Relaxed point defects in GeSi7 (R-3m)

Each is one defect in a periodic cell, named by the atoms that it adds and removes. Nearby atoms may have rearranged, and its site needn't be the most stable one. Unless it was free, the lattice is the bulk crystal's, which may come from another functional.

One interstitial Ge atom (Ge15Si98, charge +1, atomic moments summing to 0.3 μB), loosely relaxed in r2SCAN:
113
Lattice="9.6708 3.3501 0 1.9342 10.0502 0 1.9342 1.1167 25.2674" pbc="T T T"
Ge 7.739 4.538 0.44
Ge 2.024 7.776 0.435
Ge 7.689 11.137 0.429
Ge 1.949 1.111 0.467
Ge 3.868 4.471 0.467
Ge 5.823 7.817 0.458
Ge 9.678 7.812 0.46
Ge 9.699 12.289 1.972
Si 1.904 1.138 2.866
Si 3.851 4.443 2.861
Si 7.72 4.602 2.939
Si 2.048 7.763 2.936
Si 5.8 7.834 2.858
Si 9.692 7.818 2.856
Si 7.653 11.113 2.918
Si 1.927 3.345 3.656
Si 5.778 3.361 3.673
Si 3.961 6.622 3.681
Si 7.733 6.814 3.688
Si 5.726 10.025 3.682
Si 9.692 10.015 3.678
Si 11.609 13.418 3.686
Si 1.924 3.348 6.008
Si 5.798 3.353 6.029
Si 3.869 6.693 6.029
Si 7.725 6.716 6.034
Si 5.79 10.05 6.028
Si 9.668 10.051 6.031
Si 11.592 13.404 6.034
Si 3.864 2.233 6.781
Si 1.941 5.572 6.784
Si 5.81 5.582 6.799
Si 9.669 5.59 6.783
Si 3.867 8.926 6.783
Si 7.735 8.94 6.796
Si 9.671 12.281 6.789
Si 3.86 2.237 9.137
Si 1.926 5.585 9.138
Si 5.798 5.584 9.149
Si 9.662 5.585 9.138
Si 3.857 8.935 9.139
Si 7.731 8.942 9.147
Si 9.66 12.285 9.143
Si 1.935 1.117 9.908
Si 3.87 4.467 9.911
Si 7.741 4.465 9.914
Si 5.805 7.819 9.91
Si 9.674 7.816 9.911
Si 7.736 11.17 9.916
Si 11.605 11.166 9.911
Si 1.927 1.117 12.262
Si 3.861 4.468 12.263
Si 7.732 4.47 12.266
Si 5.795 7.82 12.263
Si 9.664 7.819 12.263
Si 7.729 11.172 12.267
Si 11.596 11.17 12.263
Si 1.938 3.347 13.03
Si 5.807 3.352 13.034
Si 3.87 6.701 13.029
Si 7.74 6.702 13.033
Si 5.806 10.051 13.034
Si 9.673 10.05 13.033
Si 11.609 13.4 13.035
Si 1.929 3.35 15.38
Si 5.8 3.358 15.383
Si 3.86 6.704 15.381
Si 7.73 6.705 15.386
Si 5.798 10.054 15.386
Si 9.664 10.052 15.385
Si 11.601 13.402 15.387
Si 3.877 2.237 16.148
Si 11.608 8.929 16.149
Si 5.803 5.589 16.151
Si 9.675 5.584 16.153
Si 3.875 8.933 16.154
Si 7.741 8.934 16.158
Si 9.675 12.284 16.152
Si 3.874 2.24 18.5
Si 5.793 5.593 18.501
Si 9.667 5.586 18.506
Si 3.867 8.935 18.508
Si 7.735 8.936 18.513
Si 11.601 8.926 18.499
Si 9.669 12.286 18.506
Si 1.95 1.122 19.263
Si 3.875 4.468 19.276
Si 7.734 4.471 19.264
Si 5.808 7.819 19.284
Si 9.677 7.814 19.284
Si 7.747 11.168 19.283
Si 11.613 11.156 19.263
Si 1.952 1.131 21.615
Si 3.862 4.467 21.634
Si 7.709 4.477 21.616
Si 5.795 7.821 21.642
Si 9.664 7.812 21.643
Si 11.598 11.144 21.614
Si 7.737 11.169 21.638
Si 11.608 13.399 22.267
Si 5.802 3.348 22.408
Si 3.872 6.696 22.409
Si 7.737 6.698 22.412
Si 11.61 6.7 22.414
Si 9.676 10.044 22.408
Si 5.812 10.053 22.406
Ge 11.612 13.402 24.674
Ge 5.773 3.378 24.806
Ge 3.854 6.67 24.81
Ge 7.695 6.713 24.812
Ge 11.635 6.708 24.815
Ge 9.677 10.019 24.805
Ge 5.835 10.07 24.805

One interstitial Si atom (Ge14Si99, charge -2), loosely relaxed in r2SCAN:
113
Lattice="9.6708 3.3501 0 1.9342 10.0502 0 1.9342 1.1167 25.2674" pbc="T T T"
Ge 7.754 11.132 0.348
Ge 1.942 7.799 0.44
Ge 9.682 7.8 0.449
Ge 1.923 1.087 0.458
Ge 3.87 4.464 0.461
Ge 7.729 4.469 0.501
Ge 5.813 7.81 0.493
Si 7.641 9.869 2.458
Si 8.896 12.041 2.472
Si 1.893 7.882 2.842
Si 1.908 1.111 2.861
Si 3.816 4.465 2.859
Si 7.742 4.63 2.921
Si 5.734 7.753 2.908
Si 9.693 7.841 2.855
Si 1.929 3.311 3.618
Si 3.812 6.66 3.62
Si 11.564 13.447 3.635
Si 5.796 3.566 3.683
Si 7.761 6.817 3.668
Si 5.69 9.969 3.666
Si 9.738 10.033 3.673
Si 1.918 3.364 5.976
Si 5.778 3.393 6.014
Si 3.843 6.712 5.974
Si 7.723 6.733 6.008
Si 5.777 10.074 6.005
Si 9.636 10.085 6.016
Si 11.59 13.428 5.988
Si 3.857 2.259 6.771
Si 1.923 5.596 6.758
Si 5.788 5.62 6.78
Si 9.668 5.606 6.769
Si 3.854 8.944 6.764
Si 7.719 8.959 6.785
Si 9.66 12.319 6.768
Si 3.854 2.259 9.126
Si 1.914 5.601 9.117
Si 5.789 5.616 9.13
Si 9.658 5.605 9.124
Si 3.849 8.951 9.122
Si 7.72 8.965 9.135
Si 9.653 12.313 9.125
Si 1.932 1.133 9.902
Si 3.864 4.489 9.902
Si 7.733 4.492 9.905
Si 5.797 7.841 9.911
Si 9.663 7.836 9.905
Si 7.733 11.193 9.909
Si 11.595 11.181 9.898
Si 1.92 1.125 12.255
Si 3.85 4.481 12.256
Si 7.723 4.481 12.257
Si 5.786 7.834 12.262
Si 9.656 7.83 12.257
Si 7.725 11.184 12.261
Si 11.588 11.178 12.25
Si 1.929 3.356 13.029
Si 5.798 3.363 13.033
Si 3.861 6.711 13.031
Si 7.731 6.71 13.033
Si 5.801 10.062 13.035
Si 9.666 10.059 13.034
Si 11.601 13.406 13.027
Si 1.916 3.351 15.382
Si 5.791 3.358 15.383
Si 3.854 6.703 15.383
Si 7.721 6.703 15.386
Si 5.79 10.057 15.385
Si 9.657 10.052 15.388
Si 11.59 13.399 15.378
Si 3.865 2.239 16.15
Si 5.796 5.585 16.159
Si 9.663 5.573 16.152
Si 3.865 8.933 16.157
Si 7.732 8.932 16.161
Si 11.601 8.928 16.158
Si 9.666 12.283 16.159
Si 3.86 2.234 18.499
Si 5.79 5.579 18.512
Si 9.661 5.562 18.501
Si 3.858 8.925 18.51
Si 7.726 8.925 18.517
Si 11.595 8.919 18.511
Si 9.659 12.278 18.516
Si 1.945 1.108 19.272
Si 3.869 4.455 19.29
Si 7.73 4.457 19.292
Si 5.8 7.805 19.292
Si 9.668 7.787 19.272
Si 7.731 11.159 19.285
Si 11.605 11.152 19.283
Si 1.938 1.105 21.623
Si 9.656 7.774 21.619
Si 7.727 11.147 21.638
Si 11.593 11.148 21.633
Si 3.861 4.448 21.653
Si 7.723 4.45 21.65
Si 5.791 7.802 21.65
Si 5.804 3.323 22.437
Si 3.862 6.683 22.423
Si 7.733 6.678 22.431
Si 11.603 6.676 22.423
Si 5.805 10.034 22.421
Si 9.67 9.998 22.354
Si 11.62 13.389 22.37
Ge 5.767 3.346 24.849
Ge 3.857 6.684 24.821
Ge 7.727 6.698 24.837
Ge 11.584 6.681 24.83
Ge 5.805 10.024 24.824
Ge 9.667 9.989 24.757
Ge 11.631 13.423 24.784

One interstitial Si atom (Ge14Si99, charge +1, atomic moments summing to 0.3 μB), loosely relaxed in r2SCAN:
113
Lattice="9.6708 3.3501 0 1.9342 10.0502 0 1.9342 1.1167 25.2674" pbc="T T T"
Ge 1.917 1.104 0.478
Ge 3.881 4.496 0.473
Ge 7.732 4.505 0.498
Ge 1.964 7.805 0.493
Ge 5.776 7.822 0.477
Ge 9.705 7.814 0.472
Ge 7.752 11.183 0.549
Si 1.928 1.123 2.881
Si 3.867 4.47 2.875
Si 7.734 4.473 2.891
Si 1.933 7.821 2.889
Si 5.798 7.822 2.88
Si 9.663 7.822 2.873
Si 7.73 11.167 2.979
Si 1.938 3.355 3.641
Si 7.74 6.704 3.649
Si 5.808 3.365 3.665
Si 3.874 6.7 3.652
Si 5.79 10.044 3.669
Si 9.689 10.045 3.667
Si 11.613 13.402 3.654
Si 1.929 3.352 6.002
Si 5.798 3.356 6.017
Si 3.864 6.699 6.012
Si 7.732 6.706 6.008
Si 5.791 10.05 6.021
Si 9.669 10.051 6.018
Si 11.601 13.403 6.01
Si 3.87 2.235 6.783
Si 1.942 5.579 6.785
Si 5.809 5.586 6.787
Si 9.676 5.585 6.778
Si 3.869 8.93 6.788
Si 7.741 8.935 6.786
Si 9.678 12.286 6.783
Si 3.863 2.237 9.138
Si 1.931 5.583 9.139
Si 5.801 5.588 9.141
Si 9.668 5.585 9.135
Si 3.863 8.932 9.141
Si 7.733 8.937 9.14
Si 9.667 12.285 9.139
Si 1.94 1.114 9.913
Si 3.875 4.468 9.914
Si 7.745 4.467 9.913
Si 5.809 7.817 9.918
Si 9.677 7.815 9.914
Si 7.741 11.168 9.915
Si 11.609 11.164 9.915
Si 1.932 1.118 12.269
Si 3.867 4.471 12.268
Si 7.736 4.469 12.269
Si 5.8 7.821 12.272
Si 9.668 7.817 12.269
Si 7.733 11.171 12.273
Si 11.6 11.166 12.27
Si 1.943 3.35 13.042
Si 5.811 3.352 13.044
Si 3.876 6.701 13.044
Si 7.744 6.7 13.045
Si 9.676 10.048 13.045
Si 5.809 10.052 13.049
Si 11.614 13.398 13.043
Si 1.936 3.352 15.398
Si 5.803 3.355 15.398
Si 3.868 6.704 15.399
Si 7.737 6.704 15.399
Si 5.804 10.055 15.405
Si 9.667 10.054 15.397
Si 11.607 13.401 15.396
Si 3.88 2.237 16.175
Si 5.812 5.586 16.171
Si 9.681 5.581 16.167
Si 3.879 8.934 16.173
Si 7.747 8.933 16.175
Si 11.611 8.936 16.165
Si 9.682 12.286 16.168
Si 3.867 2.248 18.53
Si 5.8 5.594 18.525
Si 9.673 5.58 18.52
Si 3.874 8.937 18.531
Si 7.742 8.928 18.531
Si 11.602 8.935 18.517
Si 9.67 12.287 18.524
Si 1.948 1.118 19.291
Si 3.872 4.479 19.291
Si 7.741 4.467 19.287
Si 5.813 7.819 19.303
Si 9.685 7.804 19.284
Si 7.746 11.166 19.28
Si 11.611 11.166 19.291
Si 1.99 1.131 21.639
Si 3.794 4.543 21.641
Si 7.718 4.485 21.643
Si 9.684 7.713 21.632
Si 7.733 11.152 21.626
Si 11.607 11.163 21.65
Si 5.81 7.818 21.654
Si 5.713 3.375 22.383
Si 3.876 6.723 22.444
Si 11.612 6.678 22.448
Si 9.658 9.94 22.367
Si 5.827 10.031 22.427
Si 11.656 13.44 22.421
Si 7.716 6.694 22.45
Si 9.654 12.26 23.253
Ge 5.744 3.384 24.849
Ge 3.868 6.711 24.839
Ge 7.733 6.717 24.847
Ge 11.592 6.702 24.845
Ge 9.668 10.01 24.843
Ge 5.791 10.06 24.825
Ge 11.654 13.443 24.864

One interstitial Si atom (Ge14Si99, charge -1, atomic moments summing to 0.3 μB), loosely relaxed in r2SCAN:
113
Lattice="9.6708 3.3501 0 1.9342 10.0502 0 1.9342 1.1167 25.2674" pbc="T T T"
Ge 7.758 11.137 0.339
Ge 1.942 7.804 0.438
Ge 9.682 7.805 0.444
Ge 1.925 1.092 0.459
Ge 3.871 4.467 0.461
Ge 7.732 4.479 0.494
Ge 5.811 7.813 0.49
Si 7.648 9.853 2.451
Si 8.898 12.021 2.468
Si 9.68 7.839 2.848
Si 1.885 7.882 2.84
Si 1.91 1.11 2.861
Si 3.817 4.458 2.859
Si 7.735 4.623 2.916
Si 5.725 7.753 2.906
Si 1.923 3.312 3.617
Si 3.806 6.655 3.62
Si 11.567 13.447 3.633
Si 5.794 3.55 3.684
Si 7.751 6.813 3.667
Si 5.692 9.968 3.668
Si 9.741 10.023 3.688
Si 1.914 3.362 5.974
Si 5.776 3.388 6.016
Si 3.839 6.709 5.975
Si 7.721 6.729 6.008
Si 5.777 10.071 6.006
Si 9.635 10.081 6.028
Si 11.59 13.426 5.986
Si 3.854 2.256 6.77
Si 1.922 5.593 6.76
Si 5.786 5.616 6.778
Si 9.665 5.604 6.768
Si 3.853 8.942 6.762
Si 7.716 8.953 6.788
Si 9.66 12.318 6.769
Si 3.852 2.256 9.125
Si 1.913 5.6 9.118
Si 5.786 5.613 9.129
Si 9.655 5.604 9.123
Si 3.847 8.949 9.12
Si 7.716 8.962 9.136
Si 9.651 12.31 9.125
Si 1.928 1.131 9.899
Si 3.861 4.487 9.901
Si 7.73 4.49 9.902
Si 5.793 7.839 9.91
Si 9.662 7.834 9.902
Si 7.729 11.191 9.907
Si 11.594 11.181 9.896
Si 11.587 11.177 12.249
Si 1.918 1.125 12.252
Si 3.851 4.48 12.255
Si 7.722 4.481 12.254
Si 5.785 7.832 12.26
Si 9.654 7.83 12.255
Si 7.723 11.183 12.259
Si 1.928 3.356 13.027
Si 5.798 3.363 13.032
Si 3.861 6.71 13.03
Si 7.731 6.71 13.032
Si 5.799 10.061 13.034
Si 9.666 10.059 13.033
Si 11.599 13.406 13.026
Si 1.918 3.351 15.379
Si 5.792 3.358 15.382
Si 3.854 6.703 15.382
Si 7.722 6.703 15.385
Si 5.79 10.057 15.384
Si 9.657 10.052 15.387
Si 11.591 13.399 15.378
Si 3.867 2.239 16.152
Si 5.797 5.586 16.16
Si 9.666 5.575 16.152
Si 3.866 8.934 16.158
Si 7.733 8.933 16.162
Si 11.603 8.929 16.159
Si 9.668 12.283 16.16
Si 3.863 2.235 18.501
Si 5.791 5.58 18.514
Si 9.662 5.564 18.503
Si 3.861 8.928 18.511
Si 7.727 8.928 18.517
Si 11.596 8.923 18.513
Si 9.662 12.279 18.516
Si 1.947 1.111 19.275
Si 3.87 4.457 19.294
Si 7.732 4.459 19.295
Si 5.803 7.808 19.294
Si 9.67 7.79 19.275
Si 7.734 11.161 19.288
Si 11.609 11.155 19.285
Si 1.942 1.108 21.627
Si 9.66 7.777 21.622
Si 7.731 11.152 21.641
Si 11.598 11.151 21.635
Si 3.863 4.451 21.656
Si 7.726 4.454 21.652
Si 5.795 7.804 21.653
Si 5.808 3.327 22.439
Si 3.867 6.686 22.423
Si 7.737 6.682 22.432
Si 11.606 6.68 22.424
Si 5.809 10.036 22.423
Si 9.673 10.003 22.357
Si 11.622 13.393 22.373
Ge 5.77 3.351 24.85
Ge 3.861 6.689 24.821
Ge 7.726 6.703 24.837
Ge 11.589 6.686 24.83
Ge 5.806 10.03 24.825
Ge 9.666 9.993 24.758
Ge 11.635 13.432 24.784
